Relaxed crystal structures

Li2CuBN2 (P42/mnm), relaxed in r2SCAN+rVV10:
{"group": "P4_2/mnm", "cell": {"a": 4.487, "c": 5.708}, "sites": [["B", "2a", 0, 0, 0], ["Cu", "2b", 0, 0, 0.5], ["Li", "4d", 0, 0.5, 0.25], ["N", "4f", 0.2107, 0.2107, 0]]}

CuSiB6 (Cmce), relaxed in r2SCAN+rVV10:
{"group": "Cmce", "cell": {"a": 6.222, "b": 10.98, "c": 8.313}, "sites": [["Cu", "8f", 0, 0.1994, 0.307], ["Si", "8f", 0, 0.34, 0.1014], ["B", "8f", 0, 0.1533, 0.0493], ["B", "8f", 0, 0.0997, 0.8449], ["B", "16g", 0.2293, 0.0772, 0.968], ["B", "16g", 0.1559, 0.041, 0.1694]]}

CuBe4N3 (R-3m), relaxed in r2SCAN+rVV10:
{"group": "R-3m", "cell": {"a": 2.856, "c": 26.005}, "sites": [["Cu", "3a", 0, 0, 0], ["N", "3b", 0, 0, 0.5], ["N", "6c", 0, 0, 0.0732], ["Be", "6c", 0, 0, 0.1374], ["Be", "6c", 0, 0, 0.4063]]}

CuAlSi2N4 (Pc), relaxed in r2SCAN+rVV10:
{"group": "Pn", "cell": {"a": 6.125, "b": 5.166, "c": 4.977, "beta": 89.9}, "sites": [["Cu", "2a", 0.623, 0.8395, 0.995], ["Al", "2a", 0.8699, 0.3338, 0.9794], ["Si", "2a", 0.1207, 0.8226, -0.0213], ["Si", "2a", 0.3715, 0.3295, -0.0196], ["N", "2a", 0.1072, 0.7879, 0.3276], ["N", "2a", 0.4, 0.3317, 0.3302], ["N", "2a", 0.6342, 0.8492, 0.4021], ["N", "2a", 0.8423, 0.3539, 0.3589]]}

CuAlGe2N4 (Pc), relaxed in r2SCAN+rVV10:
{"group": "Pn", "cell": {"a": 6.284, "b": 5.374, "c": 5.145, "beta": 89.97}, "sites": [["Cu", "2a", 0.624, 0.8387, 0.992], ["Al", "2a", 0.8725, 0.3336, 0.9774], ["Ge", "2a", 0.1233, 0.8269, 0.9763], ["Ge", "2a", 0.374, 0.3333, 0.9786], ["N", "2a", 0.1209, 0.7992, 0.3372], ["N", "2a", 0.3917, 0.3416, 0.3403], ["N", "2a", 0.6253, 0.8401, 0.3868], ["N", "2a", 0.8547, 0.3455, 0.3433]]}

CuGaSi2N4 (Pc), relaxed in r2SCAN+rVV10:
{"group": "Pn", "cell": {"a": 6.163, "b": 5.197, "c": 5.021, "beta": 89.88}, "sites": [["Cu", "2a", 0.623, 0.8408, 0.993], ["Ga", "2a", 0.8683, 0.3341, 0.9795], ["Si", "2a", 0.1195, 0.8229, 0.9768], ["Si", "2a", 0.3701, 0.3276, 0.9786], ["N", "2a", 0.101, 0.7906, 0.3219], ["N", "2a", 0.3991, 0.3236, 0.3248], ["N", "2a", 0.6379, 0.8526, 0.3959], ["N", "2a", 0.8414, 0.355, 0.3666]]}

CuAlGeSiN4 (Pc), relaxed in r2SCAN+rVV10:
{"group": "Pn", "cell": {"a": 6.232, "b": 5.247, "c": 5.059, "beta": 90.05}, "sites": [["Cu", "2a", 0.6235, 0.8406, 0.9935], ["Al", "2a", 0.8719, 0.3293, 0.9799], ["Si", "2a", 0.1222, 0.8228, 0.9785], ["Ge", "2a", 0.3727, 0.3298, 0.9809], ["N", "2a", 0.1195, 0.7918, 0.3219], ["N", "2a", 0.4007, 0.3351, 0.3482], ["N", "2a", 0.6247, 0.8557, 0.3951], ["N", "2a", 0.8436, 0.3386, 0.3519]]}

CuAlGeSiN4 (Pc), relaxed in r2SCAN:
{"group": "Pn", "cell": {"a": 6.245, "b": 5.257, "c": 5.066, "beta": 90.05}, "sites": [["Cu", "2a", 0.6235, 0.8408, 0.9935], ["Al", "2a", 0.8719, 0.3294, 0.9798], ["Si", "2a", 0.1222, 0.8225, 0.9785], ["Ge", "2a", 0.3727, 0.3298, 0.9807], ["N", "2a", 0.1194, 0.7911, 0.3217], ["N", "2a", 0.4011, 0.3353, 0.3479], ["N", "2a", 0.6247, 0.8561, 0.3956], ["N", "2a", 0.8432, 0.3389, 0.3518]]}
